Relaxed structures from a DFT study of a vacancy of W beside an adatom of H in free-standing monolayer 2H-WSe2

They can include metastable forms and reference structures, such as a clean host or a free molecule. Learned potentials proposed many of the starting structures, and made any amorphous part.

A slab (HSe72W35, charge +1), relaxed in r2SCAN+rVV10:
108
Lattice="19.7951 0 0 -9.8975 17.143 0 0 0 19" pbc="T T F"
Se 3.271 1.888 7.164
Se 6.603 1.898 7.196
Se 9.903 1.903 7.224
Se -0.011 2.024 7.17
Se 14.842 4.744 7.235
Se -1.667 4.792 7.213
Se 1.655 4.848 7.175
Se 4.946 4.768 7.197
Se 8.247 4.761 7.216
Se 11.545 4.755 7.229
Se -3.304 7.627 7.218
Se 0 7.648 7.212
Se 3.307 7.645 7.216
Se 6.6 7.624 7.225
Se 9.891 7.619 7.229
Se 13.189 7.613 7.222
Se -4.943 10.466 7.218
Se -1.638 10.482 7.218
Se 1.662 10.492 7.231
Se 4.956 10.487 7.25
Se 11.53 10.479 7.234
Se -6.579 13.302 7.211
Se -3.274 13.318 7.211
Se 0.02 13.335 7.231
Se -8.152 16.119 7.168
Se -4.873 16.151 7.175
Se -1.622 16.183 7.216
Se 1.664 16.19 7.249
Se 13.207 1.897 7.258
Se 16.529 1.859 7.309
Se 8.247 10.487 7.257
Se 3.319 13.344 7.273
Se 6.597 13.344 7.299
Se 9.874 13.382 7.307
Se 4.959 16.183 7.3
Se 8.425 16.292 7.654
W 4.93 2.845 8.84
W 1.604 2.926 8.789
W -6.562 17.068 8.789
W 9.898 0.003 8.897
W 13.185 0.003 8.938
W -1.638 2.933 8.923
W 8.239 2.852 8.878
W 11.54 2.855 8.903
W 14.85 2.857 8.928
W -0.004 5.743 8.869
W 3.306 5.731 8.87
W 6.59 5.708 8.878
W 9.892 5.71 8.889
W 13.193 5.713 8.894
W 16.48 5.732 8.89
W -1.65 8.582 8.885
W 1.652 8.582 8.888
W 4.953 8.569 8.898
W 8.244 8.565 8.903
W 11.545 8.567 8.893
W 14.842 8.568 8.885
W -3.29 11.422 8.884
W 0.005 11.431 8.896
W 3.3 11.425 8.919
W 6.596 11.415 8.938
W 9.901 11.43 8.927
W 13.205 11.405 8.889
W -8.177 14.256 8.92
W -4.926 14.267 8.868
W -1.638 14.281 8.887
W 1.647 14.287 8.919
W -3.281 17.139 8.869
W 8.192 14.236 9.021
W 4.95 14.286 8.971
W 6.529 17.118 9.021
Se -0.021 1.907 10.447
Se 3.229 1.864 10.438
Se -8.257 16.171 10.444
Se 6.569 1.903 10.528
Se 4.934 4.736 10.529
Se 1.647 4.774 10.522
Se 8.235 4.753 10.546
Se 0 7.631 10.549
Se -3.288 13.327 10.549
Se -4.939 16.182 10.521
Se 9.877 1.91 10.56
Se 13.179 1.922 10.588
Se 16.509 1.938 10.609
Se -1.654 4.834 10.564
Se 11.537 4.766 10.56
Se 14.84 4.78 10.57
Se -3.302 7.635 10.554
Se 3.297 7.615 10.553
Se 6.594 7.597 10.561
Se 9.897 7.607 10.56
Se 13.195 7.617 10.558
Se 4.936 10.448 10.586
Se -4.936 10.465 10.554
Se -1.648 10.477 10.557
Se 1.642 10.47 10.57
Se 8.255 10.451 10.588
Se 11.561 10.461 10.569
Se -6.539 13.293 10.563
Se -0.009 13.329 10.57
Se 3.273 13.318 10.6
Se 9.934 13.327 10.608
Se -1.654 16.189 10.552
Se 1.619 16.192 10.586
Se 6.551 13.266 10.655
Se 4.867 16.182 10.655
Se 8.185 16.152 10.764
H 7.296 15.64 11.836

A slab (HSe72W35, charge +1, net moment 2 μB), relaxed in r2SCAN+rVV10:
108
Lattice="19.7951 0 0 -9.8975 17.143 0 0 0 19" pbc="T T F"
Se 3.278 1.888 7.224
Se 6.605 1.904 7.217
Se 9.905 1.903 7.231
Se 0.029 1.99 7.235
Se 14.847 4.742 7.236
Se -1.652 4.794 7.206
Se 1.662 4.841 7.181
Se 4.955 4.764 7.216
Se 8.252 4.76 7.227
Se 11.549 4.755 7.233
Se -3.305 7.625 7.221
Se 0 7.643 7.218
Se 3.309 7.638 7.223
Se 6.604 7.621 7.23
Se 9.896 7.617 7.232
Se 13.192 7.613 7.225
Se -4.95 10.472 7.223
Se -1.647 10.481 7.222
Se 1.654 10.487 7.231
Se 4.95 10.479 7.244
Se 11.535 10.478 7.242
Se -6.588 13.323 7.224
Se -3.287 13.323 7.225
Se 0.009 13.333 7.233
Se -4.892 16.162 7.192
Se -1.633 16.187 7.228
Se 1.653 16.187 7.248
Se 13.204 1.893 7.25
Se 16.529 1.86 7.285
Se 8.243 10.479 7.253
Se 3.305 13.334 7.263
Se 6.591 13.332 7.288
Se 9.875 13.359 7.285
Se -8.217 16.191 7.289
Se 4.934 16.173 7.279
Se 8.378 16.271 7.627
W 6.608 -0.001 8.886
W 9.897 0.003 8.902
W 13.179 0 8.931
W 14.851 2.845 8.918
W -1.642 2.932 8.904
W 4.946 2.853 8.875
W 8.248 2.853 8.891
W 11.548 2.853 8.905
W 1.639 2.968 8.85
W -3.301 5.722 8.889
W 0.006 5.735 8.879
W 3.307 5.727 8.882
W 6.597 5.712 8.89
W 9.899 5.711 8.896
W 13.199 5.712 8.895
W -1.654 8.58 8.887
W 1.652 8.581 8.891
W 4.954 8.569 8.9
W 8.248 8.564 8.905
W 11.549 8.564 8.897
W 14.841 8.569 8.89
W -6.592 11.42 8.897
W -3.297 11.421 8.89
W -0.001 11.428 8.897
W 3.295 11.42 8.915
W 6.588 11.407 8.93
W 9.893 11.425 8.924
W -8.218 14.242 8.92
W -4.933 14.283 8.89
W -1.643 14.281 8.894
W 1.642 14.281 8.916
W -6.522 17.075 8.869
W 8.205 14.214 9.006
W 4.935 14.277 8.957
W 6.518 17.098 8.989
Se 0.014 1.921 10.445
Se 3.258 1.887 10.499
Se 4.946 4.751 10.549
Se -8.232 16.2 10.473
Se 6.589 1.906 10.551
Se 9.89 1.908 10.568
Se 13.188 1.915 10.586
Se 16.525 1.923 10.583
Se -1.643 4.815 10.568
Se 1.653 4.808 10.562
Se 8.246 4.758 10.557
Se 11.547 4.764 10.563
Se 14.849 4.767 10.563
Se -3.302 7.626 10.555
Se -0.002 7.633 10.552
Se 3.299 7.621 10.558
Se 6.598 7.605 10.566
Se 9.902 7.609 10.565
Se 13.199 7.614 10.562
Se 4.933 10.45 10.584
Se -4.943 10.468 10.56
Se -1.652 10.474 10.56
Se 1.639 10.47 10.57
Se 8.249 10.452 10.587
Se 11.557 10.461 10.569
Se -6.56 13.316 10.576
Se -3.29 13.323 10.557
Se -0.011 13.326 10.572
Se 3.269 13.313 10.595
Se 6.548 13.266 10.638
Se 9.93 13.311 10.612
Se -4.911 16.172 10.573
Se -1.651 16.188 10.56
Se 1.621 16.187 10.583
Se 4.869 16.174 10.64
Se 8.198 16.149 10.72
H 7.333 15.65 11.819

A slab (HSe72W35, charge +1), relaxed in r2SCAN+rVV10:
108
Lattice="19.7951 0 0 -9.8975 17.143 0 0 0 19" pbc="T T F"
Se -0.017 2.038 7.631
Se 1.655 4.843 7.649
Se 3.268 1.886 7.653
Se 6.6 1.899 7.675
Se 9.901 1.905 7.697
Se 13.205 1.896 7.725
Se 14.841 4.745 7.703
Se -1.673 4.806 7.677
Se 4.946 4.766 7.67
Se 8.246 4.762 7.689
Se 11.543 4.756 7.7
Se -3.309 7.633 7.687
Se 3.305 7.647 7.685
Se 6.6 7.625 7.696
Se 9.89 7.623 7.702
Se 13.185 7.616 7.694
Se -0.003 7.651 7.68
Se -4.948 10.471 7.692
Se -1.644 10.486 7.69
Se 1.656 10.493 7.701
Se 4.953 10.488 7.72
Se 8.246 10.492 7.732
Se 11.526 10.486 7.712
Se -6.588 13.312 7.698
Se -3.283 13.323 7.69
Se 0.013 13.337 7.703
Se 3.312 13.343 7.745
Se -8.186 16.152 7.708
Se -4.883 16.157 7.665
Se -1.629 16.186 7.692
Se 1.658 16.191 7.72
Se 16.53 1.851 7.769
Se 6.586 13.342 7.77
Se 9.872 13.393 7.793
Se 4.951 16.176 7.767
Se 8.415 16.282 8.142
W 4.93 2.848 9.322
W 1.607 2.928 9.276
W -0.007 5.746 9.337
W 3.305 5.735 9.339
W -6.56 17.076 9.293
W 6.615 0 9.35
W 9.895 0.005 9.37
W 13.183 0.003 9.406
W -1.633 2.936 9.37
W 8.238 2.854 9.353
W 11.541 2.856 9.373
W 14.853 2.854 9.391
W 6.589 5.711 9.35
W 9.891 5.712 9.361
W 13.192 5.714 9.364
W 16.478 5.735 9.357
W -1.654 8.584 9.354
W 1.649 8.584 9.356
W 4.95 8.569 9.367
W 8.241 8.568 9.376
W 11.543 8.57 9.367
W 14.839 8.57 9.357
W -3.294 11.424 9.359
W 0 11.432 9.367
W 3.294 11.424 9.389
W 6.591 11.416 9.411
W 9.895 11.435 9.405
W 13.202 11.408 9.366
W -8.178 14.259 9.42
W -4.929 14.27 9.355
W -1.642 14.283 9.363
W 1.641 14.288 9.39
W 4.943 14.283 9.444
W 8.174 14.228 9.498
W 6.519 17.11 9.489
Se -0.011 1.945 10.941
Se 3.234 1.876 10.93
Se 6.572 1.908 11.008
Se 9.879 1.913 11.033
Se 4.933 4.743 11.003
Se -1.656 4.83 11.027
Se 1.648 4.788 10.993
Se 8.235 4.757 11.019
Se 11.538 4.767 11.031
Se 14.842 4.775 11.036
Se -3.304 7.635 11.024
Se -0.003 7.633 11.018
Se 3.293 7.618 11.023
Se 6.591 7.6 11.032
Se 9.895 7.609 11.033
Se 13.194 7.617 11.03
Se -4.939 10.464 11.029
Se -1.651 10.477 11.029
Se 1.637 10.47 11.04
Se 11.556 10.463 11.045
Se -3.288 13.326 11.028
Se -0.012 13.329 11.043
Se -8.207 16.142 10.993
Se -4.93 16.183 11.012
Se -1.652 16.191 11.029
H 9.251 16.73 11.01
Se 13.184 1.923 11.055
Se 16.523 1.931 11.065
Se 4.93 10.446 11.056
Se 8.25 10.453 11.063
Se -6.536 13.285 11.05
Se 3.265 13.316 11.071
Se 6.533 13.256 11.138
Se 9.92 13.335 11.092
Se 1.617 16.194 11.056
Se 4.854 16.18 11.132
Se 7.982 16.04 11.369

A slab (HSe72W35, charge +1, net moment 4 μB), relaxed in r2SCAN+rVV10:
108
Lattice="19.7951 0 0 -9.8975 17.143 0 0 0 19" pbc="T T F"
Se 3.319 1.905 7.231
Se 6.614 1.905 7.239
Se 9.906 1.903 7.242
Se 14.845 4.747 7.248
Se -1.656 4.816 7.201
Se 1.659 4.827 7.195
Se 4.961 4.771 7.234
Se 8.256 4.762 7.238
Se 11.551 4.757 7.246
Se -3.307 7.626 7.24
Se 0 7.64 7.237
Se 3.306 7.635 7.232
Se 6.605 7.622 7.24
Se 9.899 7.617 7.245
Se 13.194 7.614 7.24
Se -4.951 10.471 7.244
Se -1.652 10.48 7.237
Se 1.647 10.483 7.241
Se 4.944 10.472 7.249
Se -6.576 13.313 7.23
Se -3.293 13.327 7.248
Se 0 13.331 7.244
Se -4.915 16.168 7.217
Se -1.64 16.187 7.24
Se 13.201 1.895 7.256
Se 16.526 1.867 7.287
Se 0.021 1.992 7.308
Se 8.244 10.475 7.259
Se 11.541 10.474 7.258
Se 3.293 13.328 7.266
Se 6.573 13.317 7.271
Se 9.884 13.347 7.291
Se 1.643 16.186 7.255
Se 4.909 16.164 7.264
Se -8.255 16.196 7.398
Se 8.33 16.243 7.588
W 3.406 0.003 8.909
W 9.892 0.003 8.913
W 14.849 2.847 8.923
W 4.959 2.863 8.899
W 8.259 2.857 8.906
W 11.55 2.852 8.915
W -1.656 2.978 8.906
W 1.717 2.965 8.881
W -3.3 5.719 8.906
W -0.002 5.727 8.895
W 3.304 5.733 8.896
W 6.606 5.717 8.903
W 9.899 5.711 8.908
W 13.201 5.713 8.91
W -1.654 8.581 8.904
W 1.656 8.58 8.904
W 4.95 8.566 8.908
W 8.249 8.565 8.915
W 11.551 8.562 8.913
W 14.838 8.567 8.909
W -6.591 11.422 8.919
W -3.298 11.419 8.91
W -0.006 11.427 8.91
W 3.291 11.416 8.92
W 6.582 11.405 8.932
W 9.892 11.418 8.932
W -8.19 14.202 8.934
W -4.947 14.283 8.912
W -1.643 14.286 8.911
W 1.636 14.28 8.922
W -3.288 17.137 8.905
W 3.28 17.141 8.934
W 8.18 14.188 8.99
W 4.929 14.274 8.951
W 6.489 17.083 8.967
Se 0.013 1.888 10.37
Se -8.244 16.202 10.443
Se 3.305 1.915 10.563
Se 6.607 1.908 10.567
Se 9.897 1.907 10.58
Se 13.192 1.911 10.593
Se 16.528 1.909 10.575
Se -1.644 4.822 10.598
Se 1.655 4.807 10.583
Se 4.955 4.769 10.564
Se 8.251 4.761 10.572
Se 11.548 4.762 10.575
Se 14.848 4.762 10.577
Se -3.303 7.625 10.571
Se 0.002 7.633 10.564
Se 3.3 7.622 10.573
Se 6.599 7.611 10.576
Se 9.9 7.61 10.578
Se 13.198 7.612 10.58
Se 4.931 10.449 10.589
Se -4.944 10.465 10.579
Se -1.652 10.474 10.578
Se 1.639 10.471 10.58
Se 8.244 10.453 10.593
Se 11.553 10.458 10.584
Se -6.556 13.308 10.612
Se -3.291 13.327 10.573
Se -0.01 13.325 10.584
Se 3.268 13.311 10.596
Se 6.538 13.263 10.64
Se 9.919 13.31 10.611
Se -4.912 16.177 10.598
Se -1.649 16.19 10.579
Se 1.621 16.186 10.589
Se 4.865 16.166 10.641
Se 8.2 16.145 10.651
H 7.39 15.682 11.805

A slab (HSe72W35, charge +1), relaxed in HSE06:
108
Lattice="19.7233 0 0 -9.8616 17.0809 0 0 0 19" pbc="T T F"
Se 3.261 1.882 7.166
Se 6.581 1.891 7.202
Se 9.868 1.896 7.231
Se -0.009 2.029 7.17
Se 8.217 4.744 7.223
Se 11.502 4.738 7.234
Se 14.788 4.729 7.239
Se -1.659 4.778 7.215
Se 1.649 4.841 7.175
Se 4.928 4.753 7.202
Se -3.292 7.602 7.223
Se 0 7.624 7.217
Se 3.296 7.62 7.224
Se 6.576 7.597 7.232
Se 9.855 7.592 7.235
Se 13.141 7.587 7.227
Se -4.924 10.429 7.223
Se -1.631 10.445 7.225
Se 11.49 10.442 7.24
Se 1.656 10.455 7.238
Se -6.553 13.253 7.215
Se -3.259 13.268 7.217
Se 0.021 13.287 7.238
Se -8.107 16.056 7.169
Se -4.845 16.087 7.175
Se -1.614 16.125 7.223
Se 13.159 1.89 7.264
Se 16.469 1.851 7.317
Se 4.938 10.449 7.257
Se 8.216 10.45 7.265
Se 3.306 13.295 7.281
Se 6.568 13.294 7.303
Se 9.838 13.337 7.317
Se 1.657 16.132 7.256
Se 4.936 16.122 7.303
Se 8.393 16.233 7.663
W 4.914 2.837 8.84
W 1.598 2.929 8.784
W -6.526 16.999 8.784
W 9.863 0.004 8.901
W 13.137 0.001 8.941
W 8.209 2.842 8.881
W 11.498 2.846 8.905
W -1.631 2.932 8.924
W 14.795 2.851 8.929
W -0.004 5.726 8.871
W 3.292 5.711 8.873
W 6.566 5.688 8.881
W 9.856 5.69 8.891
W 13.145 5.693 8.895
W 16.421 5.713 8.89
W 4.935 8.539 8.902
W 8.214 8.534 8.906
W 11.503 8.537 8.895
W 14.789 8.538 8.886
W -1.644 8.552 8.887
W 1.647 8.553 8.891
W -3.277 11.38 8.887
W 0.006 11.39 8.9
W 3.288 11.383 8.923
W 6.57 11.376 8.942
W 9.867 11.387 8.929
W 13.158 11.364 8.891
W -8.138 14.202 8.924
W -4.905 14.215 8.871
W -1.631 14.23 8.891
W 1.641 14.236 8.922
W -3.269 17.076 8.872
W 4.931 14.234 8.974
W 8.154 14.183 9.023
W 6.498 17.051 9.022
Se -0.022 1.9 10.433
Se 3.214 1.855 10.426
Se -8.227 16.112 10.431
Se 6.544 1.897 10.527
Se 4.915 4.718 10.527
Se 8.205 4.737 10.545
Se 1.639 4.758 10.522
Se 0 7.606 10.549
Se -3.274 13.278 10.548
Se -4.921 16.121 10.522
Se 9.842 1.905 10.56
Se 13.132 1.916 10.586
Se 16.449 1.933 10.604
Se 11.496 4.75 10.559
Se -1.648 4.823 10.564
Se 14.787 4.765 10.568
Se -3.291 7.608 10.552
Se 3.285 7.588 10.553
Se 6.57 7.57 10.56
Se 9.862 7.58 10.559
Se 13.148 7.591 10.555
Se -4.918 10.427 10.552
Se -1.642 10.439 10.557
Se 1.635 10.433 10.571
Se 4.918 10.41 10.587
Se 8.226 10.414 10.587
Se 11.521 10.423 10.568
Se -6.509 13.242 10.564
Se -0.009 13.281 10.57
Se 3.26 13.269 10.6
Se 9.899 13.279 10.605
Se -1.647 16.131 10.552
Se 1.613 16.134 10.586
Se 6.524 13.216 10.657
Se 4.846 16.123 10.657
Se 8.145 16.089 10.758
H 7.262 15.58 11.834

A slab (HSe72W35, charge +1), relaxed in HSE06:
108
Lattice="19.7233 0 0 -9.8616 17.0809 0 0 0 19" pbc="T T F"
Se 3.261 1.879 7.647
Se -0.011 2.042 7.629
Se 1.652 4.836 7.642
Se 6.582 1.89 7.672
Se 9.87 1.897 7.698
Se 13.161 1.888 7.729
Se 8.22 4.745 7.689
Se 11.505 4.738 7.701
Se 14.79 4.726 7.705
Se -1.662 4.788 7.676
Se 4.932 4.751 7.669
Se -3.293 7.604 7.688
Se 0 7.625 7.681
Se 3.298 7.621 7.687
Se 6.58 7.599 7.698
Se 9.857 7.595 7.704
Se 13.141 7.588 7.695
Se -4.926 10.432 7.692
Se -1.633 10.447 7.691
Se 4.938 10.45 7.725
Se 11.487 10.448 7.713
Se 1.655 10.455 7.704
Se 8.218 10.455 7.736
Se -6.558 13.262 7.696
Se -3.263 13.272 7.69
Se 0.018 13.287 7.706
Se -8.136 16.083 7.697
Se -4.851 16.091 7.657
Se -1.616 16.126 7.693
Se 1.656 16.131 7.723
Se 16.474 1.839 7.779
Se 3.303 13.294 7.751
Se 6.563 13.293 7.776
Se 9.837 13.348 7.802
Se 4.932 16.113 7.771
Se 8.389 16.226 8.159
W 4.918 2.837 9.313
W 8.212 2.843 9.349
W 1.605 2.93 9.262
W -0.003 5.726 9.334
W 3.295 5.713 9.335
W 6.569 5.689 9.347
W -6.52 17.004 9.278
W -3.267 17.078 9.345
W 9.863 0.005 9.369
W 13.137 0.001 9.408
W 11.502 2.845 9.372
W 14.8 2.844 9.392
W -1.624 2.934 9.372
W -3.3 5.713 9.355
W 9.859 5.691 9.358
W 13.148 5.692 9.362
W 4.936 8.538 9.367
W 8.215 8.536 9.375
W 11.504 8.539 9.365
W 14.789 8.538 9.354
W -1.644 8.553 9.352
W 1.647 8.553 9.355
W -3.277 11.381 9.356
W 0.004 11.39 9.366
W 3.285 11.38 9.39
W 6.569 11.375 9.413
W 9.864 11.392 9.405
W 13.159 11.367 9.363
W -8.135 14.203 9.417
W -4.905 14.216 9.351
W -1.631 14.23 9.361
W 1.637 14.235 9.39
W 4.927 14.231 9.448
W 8.14 14.175 9.504
W 6.489 17.039 9.495
Se -0.009 1.935 10.922
Se 3.221 1.866 10.91
Se 6.55 1.901 10.999
Se 9.846 1.906 11.027
Se 4.918 4.723 10.994
Se 8.208 4.739 11.012
Se 11.499 4.749 11.025
Se -1.646 4.817 11.024
Se 1.644 4.768 10.987
Se 14.792 4.759 11.031
Se -3.289 7.607 11.018
Se 0 7.605 11.012
Se 3.285 7.588 11.017
Se 6.571 7.571 11.027
Se 9.863 7.58 11.027
Se 13.15 7.589 11.023
Se -4.917 10.424 11.022
Se -1.642 10.437 11.024
Se 1.633 10.429 11.037
Se 11.52 10.424 11.04
Se -6.503 13.234 11.045
Se -3.271 13.276 11.021
Se -0.01 13.279 11.039
Se -8.175 16.084 10.97
Se -4.908 16.122 11.004
Se -1.643 16.132 11.022
H 9.197 16.688 11.044
Se 13.138 1.916 11.052
Se 16.466 1.924 11.062
Se 4.915 10.405 11.054
Se 8.224 10.413 11.059
Se 6.508 13.203 11.141
Se 3.253 13.265 11.07
Se 9.89 13.286 11.087
Se 1.612 16.135 11.053
Se 4.831 16.119 11.136
Se 7.936 15.97 11.371

A slab (HSe72W35, charge +1, net moment 2 μB), relaxed in HSE06:
108
Lattice="19.7233 0 0 -9.8616 17.0809 0 0 0 19" pbc="T T F"
Se 3.268 1.882 7.23
Se 6.58 1.897 7.223
Se 9.868 1.896 7.236
Se 0.034 1.991 7.235
Se 4.936 4.749 7.221
Se 8.222 4.743 7.232
Se 11.507 4.737 7.238
Se 14.794 4.725 7.239
Se -1.644 4.78 7.209
Se 1.657 4.832 7.186
Se -3.294 7.6 7.225
Se -0.001 7.62 7.222
Se 3.297 7.614 7.228
Se 6.579 7.594 7.236
Se 9.86 7.589 7.237
Se 13.144 7.585 7.23
Se -4.934 10.436 7.229
Se -1.642 10.446 7.227
Se 4.931 10.442 7.249
Se 11.495 10.439 7.248
Se 1.647 10.451 7.237
Se -6.567 13.276 7.231
Se -3.278 13.277 7.232
Se 0.007 13.287 7.238
Se -4.879 16.103 7.197
Se -1.63 16.13 7.233
Se 13.156 1.886 7.255
Se 16.472 1.852 7.295
Se 8.212 10.439 7.259
Se 3.292 13.287 7.269
Se 6.567 13.285 7.293
Se 9.838 13.304 7.292
Se -8.204 16.134 7.315
Se 1.645 16.129 7.254
Se 4.911 16.113 7.282
Se 8.341 16.216 7.627
W 1.631 2.964 8.847
W 6.58 -0.001 8.888
W 9.859 0.004 8.904
W 13.131 0 8.933
W 4.929 2.846 8.877
W 8.218 2.843 8.893
W 11.506 2.843 8.906
W 14.797 2.836 8.919
W -1.629 2.928 8.909
W -3.289 5.704 8.888
W 0.005 5.72 8.88
W 3.295 5.71 8.884
W 6.572 5.691 8.892
W 9.863 5.69 8.897
W 13.152 5.691 8.896
W 4.935 8.54 8.902
W 8.218 8.531 8.907
W 11.507 8.531 8.899
W 14.787 8.539 8.891
W -1.648 8.552 8.888
W 1.645 8.552 8.892
W -6.568 11.381 8.9
W -3.287 11.38 8.892
W -0.003 11.389 8.899
W 3.283 11.38 8.916
W 6.561 11.366 8.931
W 9.857 11.379 8.927
W -4.919 14.233 8.894
W -1.639 14.231 8.897
W 1.634 14.23 8.918
W 11.532 14.182 8.926
W -6.494 17.016 8.876
W 4.915 14.227 8.958
W 8.178 14.157 9.012
W 6.492 17.026 8.987
Se 0.011 1.923 10.448
Se 3.245 1.885 10.497
Se 6.564 1.9 10.548
Se 4.928 4.737 10.548
Se -0.003 7.61 10.55
Se -8.207 16.146 10.471
Se 9.854 1.902 10.566
Se 13.141 1.909 10.584
Se 16.467 1.914 10.577
Se 8.216 4.741 10.555
Se 11.506 4.747 10.561
Se -1.638 4.806 10.566
Se 1.645 4.794 10.56
Se 14.797 4.751 10.56
Se -3.29 7.601 10.552
Se 3.286 7.596 10.556
Se 6.574 7.578 10.564
Se 9.866 7.58 10.564
Se 13.152 7.586 10.559
Se -4.926 10.43 10.559
Se -1.647 10.438 10.558
Se 1.631 10.434 10.568
Se 4.914 10.413 10.583
Se 8.217 10.411 10.585
Se 11.517 10.42 10.568
Se 6.522 13.216 10.638
Se -6.537 13.268 10.578
Se -3.28 13.276 10.556
Se -0.012 13.279 10.571
Se 3.256 13.265 10.593
Se 9.894 13.253 10.615
Se -4.894 16.113 10.575
Se -1.646 16.131 10.559
Se 1.614 16.129 10.582
Se 4.85 16.114 10.64
Se 8.165 16.084 10.714
H 7.304 15.585 11.814

A slab (HSe72W35, charge +1), relaxed in HSE06:
108
Lattice="19.7233 0 0 -9.8616 17.0809 0 0 0 19" pbc="T T F"
Se -0.017 2.069 7.135
Se 3.264 1.877 7.19
Se 6.582 1.887 7.227
Se 8.219 4.742 7.245
Se -1.665 4.793 7.22
Se 1.652 4.84 7.186
Se 4.932 4.75 7.222
Se -3.294 7.605 7.241
Se 0 7.629 7.232
Se 3.298 7.622 7.241
Se -4.928 10.433 7.249
Se -1.633 10.449 7.247
Se -3.265 13.272 7.248
Se -4.851 16.088 7.211
Se 16.467 1.843 7.321
Se 9.867 1.894 7.254
Se 13.157 1.887 7.281
Se 11.502 4.737 7.256
Se 14.787 4.729 7.255
Se 6.579 7.598 7.255
Se 9.855 7.593 7.26
Se 13.14 7.588 7.251
Se 11.488 10.444 7.271
Se 1.656 10.457 7.26
Se 4.94 10.45 7.282
Se 8.219 10.452 7.296
Se -6.565 13.266 7.256
Se 0.018 13.288 7.263
Se 3.306 13.294 7.306
Se 6.571 13.292 7.334
Se -8.146 16.09 7.253
Se -1.618 16.125 7.251
Se 1.655 16.13 7.28
Se 4.935 16.116 7.324
Se 9.84 13.338 7.362
Se 8.397 16.224 7.694
W 1.601 2.926 8.795
W -6.527 17.002 8.823
W 9.863 0.003 8.926
W 4.916 2.835 8.863
W 8.21 2.841 8.905
W 11.5 2.844 8.926
W 14.798 2.848 8.941
W -1.624 2.93 8.907
W -0.003 5.726 8.878
W 3.293 5.712 8.886
W 6.567 5.687 8.902
W 9.858 5.689 8.914
W 13.147 5.691 8.915
W 16.422 5.712 8.906
W 4.935 8.538 8.924
W 8.214 8.533 8.933
W 11.504 8.536 8.922
W 14.789 8.538 8.909
W -1.644 8.552 8.905
W 1.646 8.553 8.909
W -3.278 11.381 8.913
W 0.005 11.39 8.923
W 3.287 11.382 8.947
W 13.157 11.365 8.922
W -4.907 14.216 8.907
W -1.632 14.23 8.918
W 1.64 14.235 8.947
W -3.271 17.077 8.902
W 13.138 0 8.962
W 6.569 11.374 8.972
W 9.867 11.385 8.966
W -8.142 14.201 8.985
W 4.93 14.233 9.001
W 6.499 17.045 9.041
W 8.154 14.176 9.059
Se -0.01 1.879 10.416
Se 3.212 1.865 10.452
Se 4.913 4.719 10.546
Se 1.638 4.758 10.53
Se -8.215 16.095 10.499
Se 6.545 1.9 10.553
Se 9.845 1.905 10.583
Se 13.139 1.917 10.604
Se 16.465 1.934 10.605
Se 8.206 4.737 10.568
Se 11.499 4.748 10.58
Se -1.642 4.808 10.567
Se 14.792 4.76 10.583
Se -3.288 7.604 10.571
Se 0 7.601 10.563
Se 3.283 7.584 10.571
Se 6.569 7.567 10.584
Se 9.863 7.577 10.585
Se 13.151 7.586 10.578
Se -4.916 10.423 10.579
Se -1.641 10.435 10.579
Se 1.634 10.429 10.592
Se 4.914 10.406 10.612
Se 8.223 10.408 10.618
Se 11.524 10.417 10.599
Se -6.502 13.232 10.604
Se -3.272 13.275 10.578
Se -0.008 13.279 10.595
Se 3.258 13.268 10.625
Se -4.92 16.123 10.56
Se -1.646 16.132 10.579
Se 1.615 16.135 10.609
Se 6.518 13.213 10.689
Se 9.892 13.27 10.652
Se 4.847 16.125 10.679
Se 8.14 16.089 10.786
H 7.257 15.585 11.865
